Relaxed structures from a DFT study of CO adsorbed on Mo(111)

They can include metastable forms and reference structures, such as a clean host or a free molecule. Learned potentials proposed many of the starting structures, and made any amorphous part.

A slab (CMo84O), relaxed in rev-vdW-DF2 with the first 42 atoms held:
86
Lattice="11.7814 0 0 -5.8907 10.203 0 0 0 25" pbc="T T F"
Mo 9.257 0.486 6
Mo 1.683 1.943 6
Mo 5.891 3.401 6
Mo -1.683 4.859 6
Mo 2.525 6.316 6
Mo 6.732 7.774 6
Mo -0.841 9.231 6
Mo 6.732 0.972 6.909
Mo -0.841 2.429 6.909
Mo 3.366 3.887 6.909
Mo 7.574 5.344 6.909
Mo 0 6.802 6.909
Mo 4.208 8.26 6.909
Mo -3.366 9.717 6.909
Mo 0 0 7.818
Mo 4.208 1.458 7.818
Mo 8.415 2.915 7.818
Mo 0.842 4.373 7.818
Mo 5.049 5.83 7.818
Mo -2.525 7.288 7.818
Mo 1.683 8.745 7.818
Mo 9.257 0.486 8.727
Mo 1.683 1.943 8.727
Mo 5.891 3.401 8.727
Mo -1.683 4.859 8.727
Mo 2.525 6.316 8.727
Mo 6.732 7.774 8.727
Mo -0.841 9.231 8.727
Mo 6.732 0.972 9.636
Mo -0.841 2.429 9.636
Mo 3.366 3.887 9.636
Mo 7.574 5.344 9.636
Mo 0 6.802 9.636
Mo 4.208 8.26 9.636
Mo -3.366 9.717 9.636
Mo 0 0 10.545
Mo 4.208 1.458 10.545
Mo 8.415 2.915 10.545
Mo 0.842 4.373 10.545
Mo 5.049 5.83 10.545
Mo -2.525 7.288 10.545
Mo 1.683 8.745 10.545
Mo 9.249 0.488 11.466
Mo 1.687 1.941 11.465
Mo 5.886 3.396 11.464
Mo -1.676 4.86 11.465
Mo 2.524 6.317 11.465
Mo 6.739 7.777 11.458
Mo -0.843 9.235 11.468
Mo 6.725 0.965 12.408
Mo -0.842 2.424 12.392
Mo 3.365 3.896 12.366
Mo 7.577 5.338 12.398
Mo -0.004 6.794 12.41
Mo 4.2 8.254 12.394
Mo -3.365 9.715 12.404
Mo 4.186 1.468 13.312
Mo 8.417 2.912 13.288
Mo 0.859 4.366 13.284
Mo 5.061 5.848 13.273
Mo -2.517 7.29 13.294
Mo 1.66 8.741 13.3
Mo 5.876 10.193 13.286
Mo 9.222 0.476 14.278
Mo 1.651 1.942 14.276
Mo 5.907 3.371 14.27
Mo -1.646 4.858 14.292
Mo 2.474 6.315 14.279
Mo 6.732 7.771 14.271
Mo -0.847 9.248 14.296
Mo 6.72 0.965 15.046
Mo -0.872 2.423 15.012
Mo 3.442 4.013 14.99
Mo 7.579 5.332 15.005
Mo 4.192 8.254 15.01
Mo -3.387 9.685 15.029
Mo -0.018 6.776 15.052
Mo 8.418 2.921 15.743
Mo 5.088 5.865 15.745
Mo -2.523 7.284 15.749
Mo 5.852 10.16 15.737
Mo 4.074 1.52 15.788
Mo 1.669 8.743 15.75
Mo 0.823 4.219 15.876
C 2.435 2.731 16.425
O 1.626 3.028 17.394

A slab (CMo84O), relaxed in rev-vdW-DF2 with the first 42 atoms held:
86
Lattice="11.7814 0 0 -5.8907 10.203 0 0 0 25" pbc="T T F"
Mo 9.257 0.486 6
Mo 1.683 1.943 6
Mo 5.891 3.401 6
Mo -1.683 4.859 6
Mo 2.525 6.316 6
Mo 6.732 7.774 6
Mo -0.841 9.231 6
Mo 6.732 0.972 6.909
Mo -0.841 2.429 6.909
Mo 3.366 3.887 6.909
Mo 7.574 5.344 6.909
Mo 0 6.802 6.909
Mo 4.208 8.26 6.909
Mo -3.366 9.717 6.909
Mo 0 0 7.818
Mo 4.208 1.458 7.818
Mo 8.415 2.915 7.818
Mo 0.842 4.373 7.818
Mo 5.049 5.83 7.818
Mo -2.525 7.288 7.818
Mo 1.683 8.745 7.818
Mo 9.257 0.486 8.727
Mo 1.683 1.943 8.727
Mo 5.891 3.401 8.727
Mo -1.683 4.859 8.727
Mo 2.525 6.316 8.727
Mo 6.732 7.774 8.727
Mo -0.841 9.231 8.727
Mo 6.732 0.972 9.636
Mo -0.841 2.429 9.636
Mo 3.366 3.887 9.636
Mo 7.574 5.344 9.636
Mo 0 6.802 9.636
Mo 4.208 8.26 9.636
Mo -3.366 9.717 9.636
Mo 0 0 10.545
Mo 4.208 1.458 10.545
Mo 8.415 2.915 10.545
Mo 0.842 4.373 10.545
Mo 5.049 5.83 10.545
Mo -2.525 7.288 10.545
Mo 1.683 8.745 10.545
Mo 9.258 0.492 11.464
Mo 1.677 1.946 11.457
Mo 5.897 3.401 11.469
Mo -1.684 4.856 11.468
Mo 2.521 6.321 11.466
Mo 6.733 7.767 11.467
Mo -0.842 9.229 11.465
Mo 6.718 0.96 12.366
Mo -0.844 2.428 12.404
Mo 3.366 3.888 12.399
Mo 7.577 5.335 12.409
Mo 0.004 6.798 12.41
Mo 4.209 8.258 12.39
Mo -3.364 9.708 12.395
Mo 4.181 1.459 13.275
Mo 8.411 2.893 13.311
Mo 0.83 4.38 13.294
Mo 5.042 5.836 13.289
Mo -2.517 7.272 13.3
Mo 1.676 8.766 13.283
Mo -5.883 10.196 13.288
Mo 9.263 0.461 14.269
Mo 1.677 1.948 14.268
Mo 5.899 3.429 14.279
Mo -1.705 4.846 14.296
Mo 2.497 6.35 14.291
Mo 6.75 7.753 14.28
Mo -0.832 9.189 14.28
Mo 6.577 0.973 14.986
Mo -0.81 2.428 15.028
Mo 3.363 3.895 15.007
Mo 7.571 5.339 15.045
Mo 0.022 6.804 15.049
Mo 4.216 8.236 15.013
Mo -3.366 9.707 15.014
Mo 5.03 5.837 15.744
Mo -5.856 10.194 15.738
Mo 4.142 1.474 15.75
Mo 8.418 2.77 15.789
Mo 0.83 4.381 15.75
Mo -2.529 7.274 15.751
Mo 1.811 8.809 15.874
C 8.19 0.759 16.433
O 2.445 10.102 17.391

A slab (CMo84O), relaxed in rev-vdW-DF2 with the first 42 atoms held:
86
Lattice="11.7814 0 0 -5.8907 10.203 0 0 0 25" pbc="T T F"
Mo 9.257 0.486 6
Mo 1.683 1.943 6
Mo 5.891 3.401 6
Mo -1.683 4.859 6
Mo 2.525 6.316 6
Mo 6.732 7.774 6
Mo -0.841 9.231 6
Mo 6.732 0.972 6.909
Mo -0.841 2.429 6.909
Mo 3.366 3.887 6.909
Mo 7.574 5.344 6.909
Mo 0 6.802 6.909
Mo 4.208 8.26 6.909
Mo -3.366 9.717 6.909
Mo 0 0 7.818
Mo 4.208 1.458 7.818
Mo 8.415 2.915 7.818
Mo 0.842 4.373 7.818
Mo 5.049 5.83 7.818
Mo -2.525 7.288 7.818
Mo 1.683 8.745 7.818
Mo 9.257 0.486 8.727
Mo 1.683 1.943 8.727
Mo 5.891 3.401 8.727
Mo -1.683 4.859 8.727
Mo 2.525 6.316 8.727
Mo 6.732 7.774 8.727
Mo -0.841 9.231 8.727
Mo 6.732 0.972 9.636
Mo -0.841 2.429 9.636
Mo 3.366 3.887 9.636
Mo 7.574 5.344 9.636
Mo 0 6.802 9.636
Mo 4.208 8.26 9.636
Mo -3.366 9.717 9.636
Mo 0 0 10.545
Mo 4.208 1.458 10.545
Mo 8.415 2.915 10.545
Mo 0.842 4.373 10.545
Mo 5.049 5.83 10.545
Mo -2.525 7.288 10.545
Mo 1.683 8.745 10.545
Mo 9.252 0.481 11.465
Mo 1.69 1.945 11.465
Mo 5.89 3.402 11.464
Mo -1.676 4.862 11.459
Mo 2.523 6.319 11.468
Mo 6.725 7.776 11.466
Mo -0.838 9.229 11.466
Mo 6.731 0.981 12.366
Mo -0.838 2.423 12.398
Mo 3.362 3.879 12.41
Mo 7.567 5.339 12.394
Mo 0.001 6.8 12.404
Mo 4.201 8.253 12.408
Mo -3.366 9.711 12.392
Mo 4.225 1.451 13.284
Mo 8.427 2.932 13.274
Mo 0.85 4.376 13.294
Mo 5.026 5.825 13.3
Mo -2.539 7.278 13.286
Mo 1.662 8.756 13.311
Mo -5.888 10.2 13.288
Mo 9.273 0.456 14.27
Mo 1.72 1.944 14.292
Mo 5.841 3.4 14.279
Mo -1.683 4.857 14.272
Mo 2.519 6.333 14.296
Mo 6.697 7.764 14.278
Mo -0.872 9.229 14.273
Mo 6.806 1.097 14.99
Mo -0.836 2.417 15.006
Mo 7.559 5.34 15.01
Mo -0.021 6.771 15.03
Mo 4.196 8.252 15.046
Mo -3.396 9.712 15.012
Mo 3.349 3.86 15.052
Mo 0.003 0.006 15.742
Mo 8.454 2.951 15.745
Mo 0.843 4.369 15.749
Mo -2.563 7.245 15.737
Mo 5.036 5.828 15.75
Mo 1.551 8.809 15.789
Mo 4.189 1.304 15.876
C -0.088 10.016 16.429
O 4.989 0.105 17.394

A slab (CMo84O), relaxed in rev-vdW-DF2 with the first 42 atoms held:
86
Lattice="11.7814 0 0 -5.8907 10.203 0 0 0 25" pbc="T T F"
Mo 9.257 0.486 6
Mo 1.683 1.943 6
Mo 5.891 3.401 6
Mo -1.683 4.859 6
Mo 2.525 6.316 6
Mo 6.732 7.774 6
Mo -0.841 9.231 6
Mo 6.732 0.972 6.909
Mo -0.841 2.429 6.909
Mo 3.366 3.887 6.909
Mo 7.574 5.344 6.909
Mo 0 6.802 6.909
Mo 4.208 8.26 6.909
Mo -3.366 9.717 6.909
Mo 0 0 7.818
Mo 4.208 1.458 7.818
Mo 8.415 2.915 7.818
Mo 0.842 4.373 7.818
Mo 5.049 5.83 7.818
Mo -2.525 7.288 7.818
Mo 1.683 8.745 7.818
Mo 9.257 0.486 8.727
Mo 1.683 1.943 8.727
Mo 5.891 3.401 8.727
Mo -1.683 4.859 8.727
Mo 2.525 6.316 8.727
Mo 6.732 7.774 8.727
Mo -0.841 9.231 8.727
Mo 6.732 0.972 9.636
Mo -0.841 2.429 9.636
Mo 3.366 3.887 9.636
Mo 7.574 5.344 9.636
Mo 0 6.802 9.636
Mo 4.208 8.26 9.636
Mo -3.366 9.717 9.636
Mo 0 0 10.545
Mo 4.208 1.458 10.545
Mo 8.415 2.915 10.545
Mo 0.842 4.373 10.545
Mo 5.049 5.83 10.545
Mo -2.525 7.288 10.545
Mo 1.683 8.745 10.545
Mo 9.252 0.48 11.466
Mo 1.682 1.937 11.461
Mo 5.897 3.404 11.464
Mo -1.683 4.86 11.462
Mo 2.527 6.322 11.468
Mo 6.73 7.774 11.468
Mo -0.839 9.234 11.463
Mo 6.732 0.967 12.402
Mo -0.85 2.423 12.401
Mo 3.368 3.892 12.395
Mo 7.573 5.348 12.413
Mo -0.006 6.787 12.361
Mo 4.205 8.261 12.409
Mo -3.368 9.707 12.39
Mo 4.197 1.466 13.285
Mo 8.402 2.914 13.295
Mo 0.844 4.354 13.272
Mo 5.058 5.834 13.302
Mo -2.51 7.284 13.284
Mo 1.66 8.737 13.306
Mo 5.882 10.2 13.289
Mo 9.242 0.47 14.293
Mo 1.666 1.948 14.268
Mo 5.879 3.402 14.279
Mo -1.731 4.864 14.278
Mo 2.543 6.341 14.281
Mo 6.753 7.759 14.298
Mo -0.867 9.236 14.254
Mo 6.718 0.991 15.029
Mo -0.86 2.433 15.016
Mo 3.364 3.895 15.012
Mo 0.011 6.667 14.984
Mo 4.208 8.265 15.036
Mo -3.394 9.716 15.009
Mo 7.574 5.37 15.056
Mo 11.767 0.001 15.742
Mo 4.179 1.485 15.733
Mo 8.405 2.898 15.747
Mo 0.855 4.326 15.746
Mo 5.057 5.829 15.752
Mo 1.536 8.732 15.799
Mo -2.485 7.424 15.879
C -0.399 8.191 16.479
O -1.289 8.225 17.409

A slab (CMo84O), relaxed in rev-vdW-DF2 with the first 42 atoms held:
86
Lattice="11.7814 0 0 -5.8907 10.203 0 0 0 25" pbc="T T F"
Mo 9.257 0.486 6
Mo 1.683 1.943 6
Mo 5.891 3.401 6
Mo -1.683 4.859 6
Mo 2.525 6.316 6
Mo 6.732 7.774 6
Mo -0.841 9.231 6
Mo 6.732 0.972 6.909
Mo -0.841 2.429 6.909
Mo 3.366 3.887 6.909
Mo 7.574 5.344 6.909
Mo 0 6.802 6.909
Mo 4.208 8.26 6.909
Mo -3.366 9.717 6.909
Mo 0 0 7.818
Mo 4.208 1.458 7.818
Mo 8.415 2.915 7.818
Mo 0.842 4.373 7.818
Mo 5.049 5.83 7.818
Mo -2.525 7.288 7.818
Mo 1.683 8.745 7.818
Mo 9.257 0.486 8.727
Mo 1.683 1.943 8.727
Mo 5.891 3.401 8.727
Mo -1.683 4.859 8.727
Mo 2.525 6.316 8.727
Mo 6.732 7.774 8.727
Mo -0.841 9.231 8.727
Mo 6.732 0.972 9.636
Mo -0.841 2.429 9.636
Mo 3.366 3.887 9.636
Mo 7.574 5.344 9.636
Mo 0 6.802 9.636
Mo 4.208 8.26 9.636
Mo -3.366 9.717 9.636
Mo 0 0 10.545
Mo 4.208 1.458 10.545
Mo 8.415 2.915 10.545
Mo 0.842 4.373 10.545
Mo 5.049 5.83 10.545
Mo -2.525 7.288 10.545
Mo 1.683 8.745 10.545
Mo 9.255 0.496 11.465
Mo 1.682 1.938 11.463
Mo 5.896 3.4 11.47
Mo -1.684 4.857 11.463
Mo 2.518 6.321 11.456
Mo 6.735 7.773 11.465
Mo -0.841 9.231 11.469
Mo 6.735 0.968 12.411
Mo -0.841 2.427 12.405
Mo 3.372 3.875 12.392
Mo 7.568 5.348 12.372
Mo -0.007 6.797 12.395
Mo 4.21 8.265 12.396
Mo -3.361 9.709 12.408
Mo 0 0.004 13.293
Mo 4.201 1.443 13.297
Mo 8.418 2.938 13.31
Mo 0.849 4.371 13.285
Mo 5.016 5.836 13.273
Mo -2.538 7.269 13.292
Mo 1.681 8.751 13.288
Mo 9.247 0.497 14.291
Mo 1.685 1.943 14.279
Mo 5.886 3.364 14.281
Mo -1.668 4.872 14.307
Mo 2.529 6.325 14.257
Mo 6.759 7.803 14.277
Mo -0.867 9.211 14.296
Mo 6.733 0.963 15.035
Mo -0.81 2.406 15.03
Mo 3.364 3.876 15.011
Mo 7.399 5.393 14.992
Mo 0.027 6.826 15.014
Mo 4.211 8.268 15.012
Mo -3.351 9.704 15.047
Mo 0.878 4.365 15.734
Mo 1.687 8.748 15.746
Mo 11.763 0 15.752
Mo 4.192 1.439 15.75
Mo 8.468 3.03 15.776
Mo 4.978 5.838 15.753
Mo -2.427 7.173 15.874
C -2.74 5.018 16.368
O -2.341 5.742 17.379
